Relaxed surfaces of NiPd2Te2 (Ibam)

Miller indices refer to the conventional cell with roughly a = 6.3 Å, b = 11.3 Å, c = 5.2 Å. A slab's termination, or an adsorbate's site, needn't be the most stable one. Unless it was free, the lattice is the bulk crystal's, which may come from another functional.

A (010) slab (4 Ni, 8 Pd and 8 Te atoms), relaxed in RPBE:
20
Lattice="5.1868 0 0 0 6.4479 0 0 0 23.5144" pbc="T T F"
Te 0 1.48 7.125
Te 2.593 4.968 7.125
Pd 2.593 2.387 7.79
Pd 0 4.061 7.79
Ni 1.297 0 8.832
Ni 3.89 0 8.832
Pd 0 2.332 10.113
Pd 2.593 4.116 10.113
Te 2.593 1.41 10.557
Te 0 5.038 10.557
Te 0 1.814 12.957
Te 2.593 4.634 12.957
Pd 2.593 0.892 13.401
Pd 0 5.556 13.401
Ni 1.297 3.224 14.682
Ni 3.89 3.224 14.682
Pd 0 0.837 15.724
Pd 2.593 5.611 15.724
Te 2.593 1.744 16.39
Te 0 4.703 16.39

A (010) slab with OH added as an adsorbate (1 H, 4 Ni, 1 O, 8 Pd and 8 Te atoms), relaxed in RPBE with the first 10 atoms held:
22
Lattice="5.1868 0 0 0 6.4479 0 0 0 23.5144" pbc="T T F"
Te 0 1.48 5.875
Te 2.593 4.968 5.875
Pd 2.593 2.387 6.54
Pd 0 4.061 6.54
Ni 1.297 0 7.582
Ni 3.89 0 7.582
Pd 0 2.332 8.863
Pd 2.593 4.116 8.863
Te 2.593 1.41 9.307
Te 0 5.038 9.307
Te 0.001 1.813 11.748
Te 2.594 4.626 11.774
Pd 5.185 5.561 12.146
Pd 2.592 0.886 12.205
Ni 1.293 3.213 13.508
Ni 3.894 3.205 13.497
Pd 0.004 0.855 14.528
Pd 2.605 5.602 14.539
Te 0.011 4.718 15.146
Te 2.594 1.73 15.194
O 0.184 4.035 17.105
H 4.515 4.199 17.543

A (010) slab with OH added as an adsorbate (1 H, 4 Ni, 1 O, 8 Pd and 8 Te atoms), relaxed in RPBE with the first 10 atoms held:
22
Lattice="5.1868 0 0 0 6.4479 0 0 0 23.5144" pbc="T T F"
Te 0 1.48 5.875
Te 2.593 4.968 5.875
Pd 2.593 2.387 6.54
Pd 0 4.061 6.54
Ni 1.297 0 7.582
Ni 3.89 0 7.582
Pd 0 2.332 8.863
Pd 2.593 4.116 8.863
Te 2.593 1.41 9.307
Te 0 5.038 9.307
Te 5.185 1.841 11.684
Te 2.592 4.679 11.762
Pd 0 5.587 12.13
Pd 2.593 0.912 12.208
Ni 1.277 3.241 13.432
Ni 3.897 3.238 13.434
Pd 5.178 0.844 14.455
Pd 2.581 5.59 14.499
Te 2.583 1.775 15.09
Te 5.172 4.706 15.148
O 2.596 4.859 16.563
H 2.616 5.615 17.177

A (010) slab with OH added as an adsorbate (1 H, 4 Ni, 1 O, 8 Pd and 8 Te atoms), relaxed in RPBE with the first 10 atoms held:
22
Lattice="5.1868 0 0 0 6.4479 0 0 0 23.5144" pbc="T T F"
Te 0 1.48 5.875
Te 2.593 4.968 5.875
Pd 2.593 2.387 6.54
Pd 0 4.061 6.54
Ni 1.297 0 7.582
Ni 3.89 0 7.582
Pd 0 2.332 8.863
Pd 2.593 4.116 8.863
Te 2.593 1.41 9.307
Te 0 5.038 9.307
Te 2.593 4.642 11.692
Te 5.178 1.809 11.776
Pd 2.593 0.906 12.151
Pd 0.007 5.567 12.179
Ni 3.89 3.261 13.424
Ni 1.33 3.222 13.464
Pd 5.172 0.908 14.47
Pd 2.611 5.644 14.462
Te 0.007 4.72 15.078
Te 2.557 1.764 15.204
O 0.639 1.227 16.649
H 0.267 2.071 16.967
